Relaxed structures from a DFT study of an adatom of K on free-standing monolayer 1T-PtSe2

They can include metastable forms and reference structures, such as a clean host or a free molecule. Learned potentials proposed many of the starting structures, and made any amorphous part.

A slab (KPt25Se50, net moment 1 μB), relaxed in HSE06:
76
Lattice="18.4601 0 0 -9.23 15.9869 0 0 0 19" pbc="T T F"
Se 9.23 1.062 6.945
Se 7.403 4.274 6.935
Se 11.057 4.274 6.934
Se 9.23 7.439 6.935
Se 5.535 7.462 6.945
Se 12.925 7.462 6.945
Se 1.85 1.068 6.977
Se 5.538 1.059 6.951
Se 12.922 1.059 6.951
Se 16.611 1.068 6.977
Se 0 4.265 6.973
Se 3.687 4.267 6.951
Se 14.774 4.267 6.951
Se -1.839 7.463 6.963
Se 1.839 7.463 6.962
Se -3.686 10.663 6.963
Se 0 10.658 6.966
Se 3.687 10.663 6.962
Se 7.378 10.661 6.951
Se 11.082 10.662 6.951
Se -1.847 13.848 6.963
Se 1.848 13.848 6.963
Se -5.536 13.855 6.974
Se 5.537 13.855 6.974
Se 9.23 13.851 6.977
Pt 5.534 3.195 8.249
Pt 9.231 3.198 8.245
Pt 12.926 3.195 8.25
Pt 7.384 6.395 8.244
Pt 11.076 6.395 8.245
Pt 9.23 9.597 8.249
Pt 0 0 8.273
Pt 3.709 0.012 8.274
Pt 7.386 0 8.256
Pt 11.075 0 8.256
Pt 14.751 0.012 8.273
Pt 1.865 3.206 8.273
Pt 16.596 3.206 8.273
Pt -3.693 6.396 8.256
Pt 0 6.397 8.272
Pt 3.693 6.396 8.255
Pt -5.537 9.591 8.256
Pt -1.845 9.592 8.267
Pt 1.846 9.592 8.267
Pt 5.538 9.591 8.255
Pt -3.69 12.789 8.272
Pt 0 12.789 8.268
Pt 3.69 12.788 8.272
Pt 7.386 12.769 8.273
Pt 11.075 12.769 8.274
Se 7.387 2.136 9.547
Se 11.074 2.136 9.547
Se 5.543 5.329 9.547
Se 9.23 5.329 9.542
Se 12.918 5.329 9.547
Se 7.386 8.522 9.547
Se 11.074 8.522 9.547
Se 0 2.138 9.573
Se 3.689 2.13 9.585
Se 14.773 2.129 9.585
Se -1.854 5.338 9.573
Se 1.854 5.338 9.573
Se -3.696 8.524 9.561
Se 0 8.529 9.573
Se 3.697 8.524 9.561
Se -5.534 11.712 9.573
Se -1.844 11.723 9.573
Se 1.844 11.723 9.573
Se 5.535 11.712 9.573
Se 9.23 11.728 9.585
Se -7.378 14.918 9.573
Se -3.68 14.924 9.573
Se 0 14.926 9.561
Se 3.681 14.924 9.573
Se 7.379 14.918 9.573
K -0.002 0.002 12.066

A slab (KPt25Se50, charge -1), relaxed in HSE06:
76
Lattice="18.4601 0 0 -9.23 15.9869 0 0 0 19" pbc="T T F"
Se 3.749 4.296 6.916
Se 7.384 4.27 6.946
Se 11.024 4.294 6.918
Se 5.544 7.456 6.946
Se 9.226 7.457 6.945
Se 7.386 10.595 6.917
Se 1.842 1.059 7.015
Se 5.533 1.051 6.981
Se 9.237 1.051 6.981
Se 12.927 1.059 7.015
Se 16.614 1.066 7.019
Se -0.007 4.262 7.015
Se 14.777 4.262 7.015
Se -1.845 7.463 7.005
Se 1.831 7.462 6.982
Se 12.939 7.463 6.982
Se -3.685 10.662 6.999
Se -0.006 10.662 6.999
Se 3.683 10.671 6.982
Se 11.087 10.671 6.981
Se -1.845 13.847 6.999
Se -5.535 13.854 7.004
Se 1.845 13.854 7.005
Se 5.535 13.862 7.016
Se 9.234 13.863 7.015
Pt 7.385 6.395 8.249
Pt 0.003 -0.001 8.32
Pt 3.696 0.002 8.305
Pt 7.385 0.001 8.289
Pt 11.073 0.002 8.306
Pt 14.766 -0.001 8.32
Pt -1.845 3.2 8.321
Pt 1.883 3.218 8.286
Pt 5.531 3.197 8.26
Pt 9.24 3.197 8.261
Pt 12.886 3.218 8.286
Pt -3.695 6.397 8.306
Pt 0.005 6.397 8.306
Pt 3.688 6.387 8.261
Pt 11.081 6.388 8.261
Pt -5.538 9.592 8.289
Pt -1.845 9.593 8.307
Pt 1.848 9.592 8.289
Pt 5.543 9.6 8.261
Pt 9.227 9.599 8.261
Pt 7.384 12.746 8.286
Pt -3.691 12.789 8.306
Pt 0 12.789 8.307
Pt 3.693 12.785 8.307
Pt 11.076 12.785 8.306
Se 5.538 5.328 9.546
Se 9.232 5.328 9.546
Se 7.385 8.527 9.546
Se -0.034 2.112 9.637
Se 3.708 2.14 9.592
Se 7.385 2.141 9.57
Se 11.062 2.14 9.594
Se 14.798 2.115 9.633
Se -1.845 5.333 9.619
Se 1.862 5.338 9.593
Se 12.908 5.338 9.594
Se -3.698 8.531 9.604
Se 0.008 8.531 9.604
Se 3.701 8.521 9.571
Se 11.069 8.522 9.571
Se -5.536 11.715 9.604
Se -1.845 11.724 9.612
Se 1.846 11.715 9.605
Se 5.538 11.707 9.595
Se 9.231 11.706 9.593
Se -7.38 14.919 9.618
Se -3.683 14.925 9.604
Se -0.007 14.925 9.604
Se 3.689 14.919 9.619
Se 7.385 14.958 9.634
K 16.602 1.065 12.084

A slab (KPt25Se50, charge +1), relaxed in rev-vdW-DF2:
76
Lattice="18.5935 0 0 -9.2967 16.1024 0 0 0 19" pbc="T T F"
Se 1.855 1.071 6.891
Se 5.566 1.066 6.88
Se 9.297 1.068 6.864
Se 13.027 1.066 6.879
Se 16.738 1.071 6.891
Se 0 4.293 6.886
Se 3.706 4.288 6.88
Se 7.431 4.29 6.859
Se 11.163 4.29 6.859
Se 14.888 4.288 6.88
Se -1.856 7.515 6.876
Se 1.855 7.515 6.876
Se 5.573 7.517 6.863
Se 9.297 7.521 6.859
Se 13.02 7.517 6.863
Se -3.716 10.738 6.876
Se 0 10.735 6.877
Se 3.716 10.738 6.876
Se 7.437 10.749 6.879
Se 11.157 10.75 6.88
Se -5.579 13.956 6.886
Se -1.861 13.952 6.876
Se 1.861 13.952 6.876
Se 5.579 13.956 6.885
Se 9.297 13.96 6.892
Pt 0 0 8.221
Pt 3.727 0.004 8.216
Pt 7.439 0.001 8.197
Pt 11.154 0.001 8.196
Pt 14.866 0.004 8.215
Pt 1.866 3.226 8.216
Pt 5.581 3.222 8.195
Pt 9.297 3.221 8.183
Pt 13.012 3.222 8.195
Pt 16.727 3.226 8.216
Pt -3.72 6.443 8.196
Pt 0 6.443 8.207
Pt 3.72 6.442 8.196
Pt 7.438 6.441 8.183
Pt 11.156 6.441 8.183
Pt -5.578 9.659 8.196
Pt -1.859 9.662 8.202
Pt 1.859 9.662 8.202
Pt 5.578 9.66 8.196
Pt 9.297 9.658 8.195
Pt -3.717 12.881 8.207
Pt 0 12.882 8.202
Pt 3.717 12.881 8.207
Pt 7.437 12.873 8.216
Pt 11.157 12.873 8.216
Se -0.001 2.157 9.546
Se 3.728 2.152 9.539
Se 7.443 2.152 9.517
Se 11.151 2.152 9.517
Se 14.865 2.152 9.539
Se -1.865 5.375 9.534
Se 1.865 5.375 9.534
Se 5.585 5.37 9.517
Se 9.297 5.368 9.508
Se 13.008 5.37 9.517
Se -3.723 8.586 9.523
Se 0 8.589 9.53
Se 3.723 8.586 9.522
Se 7.439 8.581 9.516
Se 11.154 8.58 9.516
Se -5.574 11.8 9.535
Se -1.858 11.808 9.53
Se 1.858 11.808 9.53
Se 5.574 11.8 9.534
Se 9.297 11.797 9.539
Se -7.429 15.024 9.546
Se -3.71 15.03 9.534
Se 0 15.034 9.523
Se 3.71 15.03 9.534
Se 7.428 15.024 9.546
K 9.276 16.091 12.141

A slab (KPt25Se50, net moment 1 μB), relaxed in rev-vdW-DF2:
76
Lattice="18.5935 0 0 -9.2967 16.1024 0 0 0 19" pbc="T T F"
Se 5.579 1.067 6.944
Se 9.296 1.069 6.934
Se 13.013 1.068 6.942
Se 3.714 4.298 6.943
Se 7.448 4.3 6.929
Se 11.145 4.3 6.929
Se 14.88 4.298 6.943
Se 5.574 7.516 6.934
Se 9.297 7.502 6.929
Se 13.019 7.517 6.935
Se 7.432 10.736 6.942
Se 11.162 10.738 6.944
Se 1.858 1.073 6.975
Se 16.735 1.073 6.973
Se 0 4.296 6.971
Se -1.852 7.517 6.956
Se 1.851 7.516 6.955
Se -3.713 10.741 6.957
Se 0 10.735 6.96
Se 3.713 10.74 6.955
Se -1.862 13.948 6.956
Se 1.861 13.948 6.955
Se -5.577 13.954 6.972
Se 5.575 13.954 6.968
Se 9.297 13.956 6.974
Pt 0 0 8.299
Pt 3.736 0.011 8.291
Pt 7.438 0 8.271
Pt 11.155 0 8.27
Pt 14.856 0.011 8.288
Pt 1.878 3.231 8.29
Pt 5.575 3.219 8.266
Pt 9.297 3.219 8.258
Pt 13.018 3.219 8.265
Pt 16.715 3.231 8.29
Pt -3.719 6.441 8.271
Pt 0 6.444 8.29
Pt 3.719 6.441 8.271
Pt 7.436 6.441 8.258
Pt 11.157 6.442 8.258
Pt -5.578 9.661 8.272
Pt -1.859 9.662 8.284
Pt 1.859 9.662 8.283
Pt 5.578 9.66 8.27
Pt 9.297 9.664 8.265
Pt -3.716 12.881 8.291
Pt 0 12.882 8.284
Pt 3.716 12.88 8.289
Pt 7.437 12.86 8.288
Pt 11.155 12.861 8.291
Se 3.72 2.148 9.621
Se 14.873 2.147 9.62
Se -0.001 2.161 9.615
Se 7.441 2.151 9.586
Se 11.152 2.151 9.586
Se -1.868 5.379 9.616
Se 1.868 5.379 9.616
Se 5.583 5.369 9.586
Se 9.297 5.368 9.579
Se 13.01 5.369 9.586
Se -3.724 8.585 9.6
Se 0 8.592 9.613
Se 3.724 8.585 9.599
Se 7.439 8.583 9.585
Se 11.154 8.583 9.586
Se -5.573 11.795 9.617
Se -1.856 11.806 9.614
Se 1.856 11.806 9.613
Se 5.572 11.795 9.614
Se 9.296 11.807 9.62
Se -7.427 15.022 9.616
Se -3.705 15.031 9.617
Se 0 15.035 9.599
Se 3.705 15.03 9.614
Se 7.423 15.021 9.612
K 9.276 16.099 12.071

A slab (KPt25Se50, charge -1), relaxed in r2SCAN+rVV10:
76
Lattice="18.4222 0 0 -9.2111 15.9541 0 0 0 19" pbc="T T F"
Se 3.736 4.285 6.915
Se 7.369 4.261 6.945
Se 11.003 4.284 6.917
Se 5.532 7.442 6.945
Se 9.206 7.442 6.945
Se 7.369 10.577 6.916
Se 1.837 1.057 7.01
Se 5.522 1.051 6.98
Se 9.217 1.051 6.98
Se 12.901 1.057 7.011
Se 16.58 1.064 7.015
Se -0.008 4.254 7.011
Se 14.747 4.254 7.011
Se -1.842 7.448 7.002
Se 1.828 7.447 6.98
Se 12.91 7.447 6.98
Se -3.679 10.639 6.997
Se -0.005 10.639 6.997
Se 3.676 10.648 6.98
Se 11.062 10.648 6.98
Se -5.524 13.826 7.002
Se -1.842 13.821 6.997
Se 1.84 13.826 7.002
Se 5.523 13.834 7.011
Se 9.215 13.835 7.01
Pt 3.689 0.003 8.324
Pt 7.369 0.002 8.309
Pt 11.05 0.003 8.325
Pt -1.842 3.195 8.338
Pt 1.88 3.213 8.303
Pt 5.517 3.19 8.282
Pt 9.221 3.19 8.282
Pt 12.858 3.213 8.304
Pt 0.004 6.384 8.325
Pt 3.679 6.373 8.282
Pt 7.369 6.382 8.271
Pt 11.059 6.374 8.283
Pt 14.734 6.384 8.325
Pt -5.528 9.572 8.309
Pt -1.842 9.573 8.326
Pt 1.844 9.572 8.309
Pt 5.531 9.582 8.282
Pt 9.207 9.581 8.282
Pt 7.369 12.719 8.303
Pt -3.684 12.763 8.326
Pt 0 12.763 8.326
Pt 3.685 12.759 8.325
Pt 11.053 12.759 8.325
Pt -9.207 15.952 8.337
Pt 5.523 15.952 8.338
Se 3.697 2.135 9.636
Se 7.369 2.139 9.614
Se 11.041 2.134 9.637
Se 1.855 5.326 9.636
Se 5.526 5.318 9.59
Se 9.212 5.318 9.59
Se 12.883 5.326 9.637
Se -3.691 8.513 9.645
Se 0.007 8.513 9.645
Se 3.694 8.503 9.614
Se 7.369 8.51 9.59
Se 11.044 8.503 9.615
Se -5.527 11.692 9.645
Se 1.842 11.692 9.645
Se 5.526 11.685 9.637
Se 9.211 11.685 9.636
Se -3.677 14.895 9.645
Se -0.007 14.895 9.645
Se -0.024 2.113 9.672
Se 14.76 2.115 9.671
Se -1.842 5.322 9.66
Se -1.842 11.7 9.653
Se -7.366 14.889 9.659
Se 3.681 14.889 9.66
Se 7.369 14.917 9.671
K 16.574 1.063 12.085

A slab (KPt25Se50, charge -1), relaxed in rev-vdW-DF2:
76
Lattice="18.5935 0 0 -9.2967 16.1024 0 0 0 19" pbc="T T F"
Se 1.859 1.072 7.037
Se 5.589 1.067 6.974
Se 9.297 1.067 6.967
Se 13.004 1.068 6.974
Se 16.736 1.073 7.036
Se 0.001 4.298 7.029
Se 3.719 4.306 6.975
Se 7.462 4.308 6.96
Se 11.133 4.308 6.96
Se 14.875 4.306 6.975
Se -1.845 7.517 7.003
Se 1.846 7.517 7.003
Se 5.573 7.518 6.968
Se 9.297 7.486 6.96
Se 13.022 7.518 6.968
Se -3.709 10.745 7.003
Se 0.001 10.735 7.007
Se 3.71 10.745 7.004
Se 7.427 10.728 6.976
Se 11.167 10.729 6.975
Se -1.863 13.942 7.002
Se 1.864 13.941 7.003
Se -5.575 13.953 7.029
Se 5.576 13.953 7.029
Se 9.297 13.957 7.038
Pt 3.748 0.016 8.34
Pt 7.436 0 8.312
Pt 11.158 0 8.312
Pt 14.846 0.016 8.339
Pt 1.888 3.237 8.34
Pt 5.571 3.216 8.301
Pt 9.297 3.216 8.292
Pt 13.023 3.216 8.301
Pt 16.706 3.237 8.339
Pt -3.718 6.44 8.312
Pt 0 6.445 8.343
Pt 3.718 6.439 8.313
Pt 7.434 6.443 8.293
Pt 11.16 6.443 8.293
Pt -5.578 9.663 8.312
Pt -1.858 9.662 8.332
Pt 1.859 9.662 8.333
Pt 5.579 9.662 8.313
Pt 9.297 9.67 8.301
Pt 7.438 12.849 8.34
Pt 11.157 12.849 8.34
Pt -3.715 12.88 8.343
Pt 0 12.88 8.332
Pt 3.716 12.88 8.344
Pt 0 0 8.36
Se 7.441 2.15 9.619
Se 11.153 2.15 9.619
Se 5.583 5.368 9.62
Se 9.297 5.367 9.608
Se 13.011 5.368 9.619
Se -3.725 8.584 9.642
Se 3.726 8.584 9.643
Se 7.44 8.583 9.62
Se 11.155 8.583 9.62
Se 0.001 15.037 9.642
Se 3.719 2.146 9.674
Se 14.876 2.147 9.673
Se 0 2.168 9.666
Se -1.872 5.386 9.669
Se 1.872 5.386 9.67
Se 0 8.597 9.666
Se -5.567 11.789 9.67
Se -1.851 11.804 9.666
Se 1.852 11.804 9.666
Se 5.568 11.788 9.671
Se 9.297 11.809 9.674
Se -7.419 15.018 9.666
Se -3.696 15.03 9.67
Se 3.697 15.03 9.67
Se 7.418 15.018 9.666
K 18.591 0 12.04
